Relaxed structures from a DFT study of one Ru atom on free-standing monolayer h-BN with a single B vacancy, at 4% biaxial tension

They can include metastable forms and reference structures, such as a clean host or a free molecule. Learned potentials proposed many of the starting structures, and made any amorphous part.

A slab (B35N36Ru, net moment 3 μB), relaxed in r2SCAN+rVV10:
72
Lattice="15.5963 0 0 -7.7981 13.5068 0 0 0 14" pbc="T T F"
B 5.228 -0.001 6.466
B 7.797 0.001 6.464
B 10.366 -0.001 6.469
N 5.208 1.503 6.482
N 7.797 1.502 6.471
N 10.386 1.503 6.485
B 3.906 2.256 6.505
B 6.501 2.254 6.476
B 9.093 2.254 6.477
B 11.687 2.256 6.507
N -1.319 3.808 6.474
N 1.316 3.808 6.473
N 3.904 3.76 6.483
N 6.5 3.754 6.478
N 9.094 3.754 6.479
N 11.689 3.76 6.485
B -2.615 4.529 6.469
B -0.001 4.537 6.469
B 2.613 4.529 6.468
B 5.202 4.504 6.476
B 7.797 4.502 6.477
B 10.392 4.504 6.477
N -2.606 6.018 6.462
N -0.001 6.024 6.46
N 2.603 6.018 6.462
N 5.199 6.002 6.471
N 7.797 6 6.478
N 10.395 6.002 6.471
B 6.498 6.749 6.476
B 9.096 6.749 6.476
B -1.303 6.764 6.458
B 1.3 6.764 6.458
B 3.899 6.753 6.464
B 11.695 6.753 6.464
N -3.89 8.243 6.46
N 3.887 8.243 6.461
N 6.494 8.244 6.483
N 9.1 8.244 6.482
N -1.298 8.256 6.457
N 1.295 8.256 6.457
B -5.184 8.979 6.466
B -2.593 8.998 6.457
B -0.001 9.005 6.456
B 2.59 8.998 6.458
B 5.181 8.979 6.468
B 7.797 8.995 6.504
N -5.161 10.462 6.47
N -2.583 10.495 6.457
N -0.001 10.502 6.456
N 2.58 10.495 6.459
N 5.158 10.462 6.472
B -3.871 11.239 6.465
B 3.868 11.239 6.468
B -1.292 11.252 6.457
B 1.289 11.252 6.458
N -3.843 12.744 6.47
N 3.841 12.744 6.473
N -1.286 12.753 6.46
N 1.283 12.753 6.462
N 2.61 1.508 6.557
N 12.984 1.508 6.559
B -1.322 2.325 6.557
B 1.32 2.325 6.556
N 7.797 10.492 6.556
B -6.447 11.201 6.553
B 6.444 11.201 6.555
B -5.126 13.489 6.553
B 5.123 13.489 6.556
N -0.001 1.714 6.685
N -6.316 12.65 6.681
N 6.313 12.65 6.684
Ru -0.001 -0.001 7.544
